Relaxed structures: InAs0.1875P0.8125/In0.875Al0.125P on InP(001)

Each layer is strained to the substrate's lattice, and an alloy is one quasirandom cell.

A superlattice of the two layers (Al3As5In45P43), relaxed in r2SCAN:
96
Lattice="8.3226 0 0 0 8.3226 0 0 0 35.1895" pbc="T T T"
In 8.286 0.005 0.688
In 4.197 8.317 0.723
In 0.009 4.157 0.766
In 4.152 4.169 0.767
P 6.239 4.168 2.22
As 2.074 8.313 2.234
P 6.247 8.315 2.223
P 2.084 4.171 2.251
In 2.121 2.117 3.74
In 6.205 2.088 3.679
In 6.244 6.233 3.714
In 2.078 6.206 3.778
P 4.183 2.096 5.225
As 8.305 2.095 5.226
P 4.181 6.228 5.221
P 8.303 6.224 5.224
In 4.171 4.164 6.726
In 4.204 8.321 6.676
In 8.278 8.28 6.714
In 8.315 4.2 6.764
P 2.088 4.168 8.216
P 6.235 4.167 8.22
As 2.088 8.318 8.211
P 6.232 8.317 8.216
In 2.076 2.119 9.731
In 6.245 2.084 9.684
In 2.081 6.206 9.739
In 6.24 6.239 9.692
P 4.177 2.093 11.175
P 8.305 2.085 11.194
P 4.177 6.231 11.172
P 8.306 6.239 11.194
In 4.199 8.316 12.619
In 8.28 0.001 12.673
In 4.175 4.169 12.654
In 8.308 4.162 12.676
P 2.092 4.174 14.117
P 6.23 4.172 14.144
As 2.107 8.314 14.171
P 6.21 8.312 14.173
In 2.152 2.148 15.639
In 6.173 2.099 15.61
In 2.108 6.177 15.681
In 6.213 6.223 15.655
As 8.317 2.086 17.086
P 8.317 6.232 17.096
P 4.17 2.197 17.194
P 4.166 6.128 17.199
In 4.155 0.003 18.547
Al 4.166 4.162 18.572
In 8.315 4.194 18.603
In 0.007 8.285 18.585
P 2.191 4.156 19.945
P 6.129 4.164 19.946
P 2.091 0.005 20.034
P 6.232 8.32 20.013
In 6.224 2.096 21.448
In 6.214 6.227 21.448
In 2.099 2.102 21.486
In 2.108 6.221 21.452
P 8.302 2.088 22.93
P 4.164 6.243 22.936
P 8.319 6.233 22.886
P 4.183 2.079 22.963
In 4.187 4.177 24.404
In 8.297 4.181 24.388
In 4.184 8.306 24.41
In 8.297 8.3 24.396
P 2.086 0 25.839
P 2.077 4.161 25.81
P 6.245 4.266 25.907
P 6.232 8.218 25.935
In 2.102 2.096 27.281
In 6.225 2.096 27.28
In 2.1 6.226 27.28
Al 6.227 6.225 27.281
P 8.22 6.243 28.602
P 0.002 2.077 28.697
P 4.267 6.141 28.687
P 4.164 2.18 28.782
Al 4.18 4.182 30.094
In 8.308 4.184 30.102
In 4.184 8.299 30.106
In 8.3 8.297 30.111
P 2.188 4.185 31.441
P 6.136 4.164 31.47
P 2.082 8.305 31.541
P 6.241 8.321 31.592
In 2.104 2.107 32.955
In 6.22 2.119 32.994
In 2.099 6.219 32.991
In 6.226 6.205 32.995
P 0.008 2.113 34.427
P 0 6.211 34.444
P 4.154 2.095 34.474
P 4.163 6.229 34.473
